Relaxed structures: Fm-3m Au(100) on P-43m Cu3TaTe4(110)

6 cells of Au(100) on 1 of Cu3TaTe4(110), with [011] along [001]; the film is strained by +1.6% and −4.2% in the plane and +1.9% along its normal. The learned potential PET-MAD placed the film on the substrate, for up to three pairs of terminations. DFT then relaxed up to 6 Å on each side of the interface, with the rest of the substrate held and the rest of the film rigid, and the same atoms of each slab alone.

The interface (Au36Cu18Ta6Te24), relaxed in r2SCAN+rVV10:
84
Lattice="5.9073 0 0 0 8.3542 0 0 0 51.2" pbc="T T F"
Te 4.506 0.056 6.822
Cu 3.136 2.038 7.354
Te 1.46 6.197 8.954
Cu 0.011 8.347 9.013
Ta 2.956 8.34 9.014
Te 1.381 2.213 9.096
Te 4.481 4.18 11.037
Cu 2.976 2.077 11.131
Cu 2.918 6.252 11.093
Te 4.487 8.332 11.185
Te 1.424 2.014 13.2
Cu 0 4.177 13.2
Ta 2.954 4.177 13.2
Te 1.424 6.341 13.2
Te 4.484 0 15.213
Cu 2.954 2.089 15.288
Cu 2.954 6.266 15.288
Te 4.484 4.177 15.363
Cu 0 0 17.377
Ta 2.954 0 17.377
Te 1.424 2.163 17.377
Te 1.424 6.191 17.377
Te 4.484 4.177 19.39
Te 4.484 0 19.54
Cu 2.954 2.089 19.465
Cu 2.954 6.266 19.465
Te 1.424 2.014 21.554
Cu 0 4.177 21.554
Ta 2.954 4.177 21.554
Te 1.424 6.341 21.554
Te 4.484 0 23.567
Cu 2.954 2.089 23.642
Cu 2.954 6.266 23.642
Te 4.484 4.177 23.717
Cu 0 0 25.731
Ta 2.954 0 25.731
Te 1.424 2.163 25.731
Te 1.424 6.191 25.731
Te 4.439 4.205 27.642
Cu 2.958 2.083 27.791
Cu 2.931 6.301 27.847
Te 4.489 0.006 27.899
Cu 0.052 4.141 29.696
Ta 2.918 4.125 29.822
Te 1.441 1.976 29.869
Te 1.405 6.34 29.984
Te 4.562 3.608 31.805
Cu 2.513 5.926 32.2
Au 0.985 7.467 33.792
Au 3.938 7.525 33.799
Au 0.939 1.881 33.919
Au 3.829 1.867 33.88
Au 0.89 4.688 33.944
Au 3.787 4.8 34.09
Au 5.361 0.516 35.928
Au 2.42 0.517 35.955
Au 2.357 3.291 36.019
Au 5.317 3.301 35.993
Au 2.346 6.113 36.045
Au 5.345 6.116 36.008
Au 0.89 1.913 38.074
Au 3.854 1.91 38.067
Au 0.882 4.697 38.102
Au 3.84 4.703 38.088
Au 0.898 7.503 38.055
Au 3.858 7.496 38.072
Au 2.368 0.525 40.153
Au 5.321 0.525 40.153
Au 2.368 3.31 40.153
Au 5.321 3.31 40.153
Au 2.368 6.095 40.153
Au 5.321 6.095 40.153
Au 0.887 1.91 42.263
Au 3.841 1.91 42.263
Au 0.887 4.695 42.263
Au 3.841 4.695 42.263
Au 0.887 7.48 42.263
Au 3.841 7.48 42.263
Au 2.365 0.519 44.355
Au 5.319 0.519 44.355
Au 2.365 3.304 44.355
Au 5.319 3.304 44.355
Au 2.365 6.089 44.355
Au 5.319 6.089 44.355

The strained slab of Fm-3m Au(100) alone (Au36), relaxed in r2SCAN+rVV10:
36
Lattice="5.9073 0 0 0 8.3542 0 0 0 24" pbc="T T F"
Au 0.863 1.921 6.846
Au 3.816 1.921 6.846
Au 0.863 4.705 6.846
Au 3.816 4.705 6.846
Au 0.863 7.49 6.846
Au 3.816 7.49 6.846
Au 2.339 0.528 8.895
Au 5.293 0.528 8.895
Au 2.339 3.313 8.895
Au 5.293 3.313 8.895
Au 2.339 6.098 8.895
Au 5.293 6.098 8.895
Au 0.863 1.921 10.972
Au 3.816 1.921 10.972
Au 0.863 4.706 10.972
Au 3.816 4.706 10.972
Au 0.863 7.491 10.972
Au 3.816 7.491 10.972
Au 2.339 0.528 13.048
Au 5.293 0.528 13.048
Au 2.339 3.313 13.048
Au 5.293 3.313 13.048
Au 2.339 6.098 13.048
Au 5.293 6.098 13.048
Au 0.859 1.913 15.157
Au 3.813 1.913 15.157
Au 0.859 4.698 15.157
Au 3.813 4.698 15.157
Au 0.859 7.483 15.157
Au 3.813 7.483 15.157
Au 2.337 0.522 17.249
Au 5.291 0.522 17.249
Au 2.337 3.307 17.249
Au 5.291 3.307 17.249
Au 2.337 6.092 17.249
Au 5.291 6.092 17.249
